Relaxed surfaces of PrNiHg (P-62m)

Miller indices refer to the conventional cell with roughly a = 7.5 Å, c = 4.0 Å. A slab's termination, or an adsorbate's site, needn't be the most stable one. Unless it was free, the lattice is the bulk crystal's, which may come from another functional.

A (11-21) slab (12 Hg, 12 Ni and 12 Pr atoms), relaxed in r2SCAN with the first 18 atoms held:
36
Lattice="8.4756 0 0 -1.5255 8.3372 0 0 0 25.0495" pbc="T T F"
Ni 6.046 0.475 10.491
Ni -0.621 6.033 10.491
Pr 6.325 3.457 10.745
Pr 2.262 6.844 10.745
Hg 3.553 1.699 11.175
Hg 1.031 3.8 11.175
Pr 0.454 0.544 11.339
Ni 3.616 4.338 11.847
Hg 5.361 6.431 11.836
Ni 7.854 2.644 13.203
Ni 1.187 8.202 13.203
Pr 5.596 0.676 13.457
Pr -0.342 5.626 13.457
Hg 5.361 3.868 13.886
Hg 2.84 5.969 13.886
Pr 2.262 2.713 14.05
Hg 0.219 0.263 14.547
Ni 5.425 6.507 14.558
Pr 4.494 1.313 8.133
Ni 6.155 3.843 8.123
Pr 0.483 4.657 8.133
Ni 2.673 6.746 8.123
Hg 7.763 1.656 8.433
Hg 0.232 7.934 8.433
Pr 5.609 6.729 8.694
Hg 3.582 4.296 8.911
Ni 1.816 2.179 9.143
Ni 4.536 2.1 15.924
Ni 1.249 4.84 15.924
Pr 7.433 2.842 16.13
Pr 1.457 7.823 16.13
Pr 4.058 4.868 16.647
Hg 7.228 6.059 16.616
Hg 4.659 8.2 16.616
Ni 0.327 0.392 17.126
Hg 2.008 2.408 17.19

A (20-21) slab (15 Hg, 15 Ni and 15 Pr atoms), relaxed in r2SCAN with the first 16 atoms held:
45
Lattice="7.5173 0 0 3.7587 10.1826 0 0 0 27.2922" pbc="T T F"
Hg 5.622 7.525 12.004
Ni 7.517 1.74 12.838
Pr 5.99 4.329 12.786
Hg 4.706 1.402 13.245
Hg 8.465 6.476 13.265
Ni 7.517 9.03 13.255
Pr 10.571 9.03 13.255
Pr 2.232 3.549 13.724
Ni 3.759 6.138 13.672
Hg 1.864 0.353 14.506
Ni 7.517 4.75 15.341
Pr 5.99 7.339 15.289
Hg 4.706 4.412 15.747
Ni 3.759 1.858 15.758
Pr 6.813 1.858 15.758
Hg 8.465 9.486 15.768
Pr 9.696 8.592 7.896
Hg 8.468 5.549 8.245
Ni 3.586 6.08 8.185
Hg 0.936 0.5 8.264
Pr 3.008 2.96 8.272
Ni 7.666 2.982 8.43
Ni 3.676 0.066 8.822
Pr 5.934 7.724 8.763
Hg 5.621 4.504 9.289
Ni 3.728 8.854 10.217
Pr 5.987 1.333 10.261
Ni 7.428 6.014 10.721
Hg 8.499 3.487 10.845
Pr 3.062 6.014 10.79
Hg 8.472 8.561 10.769
Ni 3.745 3.082 11.046
Pr 2.244 0.534 11.24
Pr 9.748 6.561 16.185
Ni 3.744 9.201 16.283
Hg 1.854 3.363 17.149
Pr 2.211 0.172 17.739
Ni 7.531 7.752 17.84
Ni 3.793 4.919 18.173
Hg 4.681 2.371 18.303
Pr 6.752 4.89 18.252
Hg 4.767 7.415 18.252
Ni 7.365 1.873 18.354
Pr 9.736 9.555 18.618
Hg 9.454 6.334 19.318

A (10-10) slab (6 Hg, 6 Ni and 6 Pr atoms), relaxed in r2SCAN with the first 7 atoms held:
18
Lattice="3.9148 0 0 0 7.5173 0 0 0 26.9393" pbc="T T F"
Pr 0 5.286 11.645
Ni 1.957 0 12.12
Hg 1.957 2.811 12.649
Pr 0 0.705 14.29
Ni 0 3.759 14.29
Hg 1.957 5.654 14.29
Hg 1.957 2.811 15.931
Hg 1.957 1.857 7.758
Pr 0 4.521 7.936
Ni 0 0.143 8.01
Hg 1.957 6.585 9.409
Ni 1.957 3.834 9.838
Pr 0 1.546 10.423
Ni 1.957 0.094 16.561
Pr 0 5.269 16.877
Pr 0 1.669 18.168
Ni 1.957 3.898 18.446
Hg 1.957 6.469 19.124

A (10-11) slab (12 Hg, 12 Ni and 12 Pr atoms), relaxed in r2SCAN with the first 14 atoms held:
36
Lattice="7.5173 0 0 3.7587 7.5966 0 0 0 28.6653" pbc="T T F"
Hg 0.948 1.62 11.981
Ni 3.759 1.166 12.253
Pr 3.054 4.035 12.812
Ni 7.517 4.035 12.812
Ni 3.759 6.903 13.372
Hg 8.465 6.45 13.644
Pr 5.99 1.768 14.175
Hg 5.622 5.044 14.49
Pr 2.232 0.722 14.804
Hg 8.465 3.637 15.336
Ni 3.759 3.184 15.608
Pr 3.054 6.052 16.167
Ni 7.517 6.052 16.167
Ni 7.517 1.324 16.726
Hg 5.556 0.88 7.96
Pr 6.096 4.283 8.285
Hg 4.7 7.196 8.718
Ni 7.434 6.746 9.052
Ni 7.482 2.018 9.43
Pr 2.971 2.017 9.493
Ni 3.871 4.814 10.001
Hg 8.611 4.488 10.123
Pr 9.743 7.329 10.872
Hg 5.609 3.004 11.158
Pr 6.029 6.261 11.481
Hg 4.707 0.864 16.945
Pr 5.993 3.821 17.469
Hg 5.617 7.093 17.837
Pr 2.211 2.711 18.203
Hg 8.659 5.601 18.823
Ni 3.891 5.27 18.995
Pr 6.758 0.486 19.443
Ni 3.804 0.462 19.45
Ni 7.32 3.464 19.779
Hg 4.684 2.846 20.244
Pr 6.137 5.803 20.652
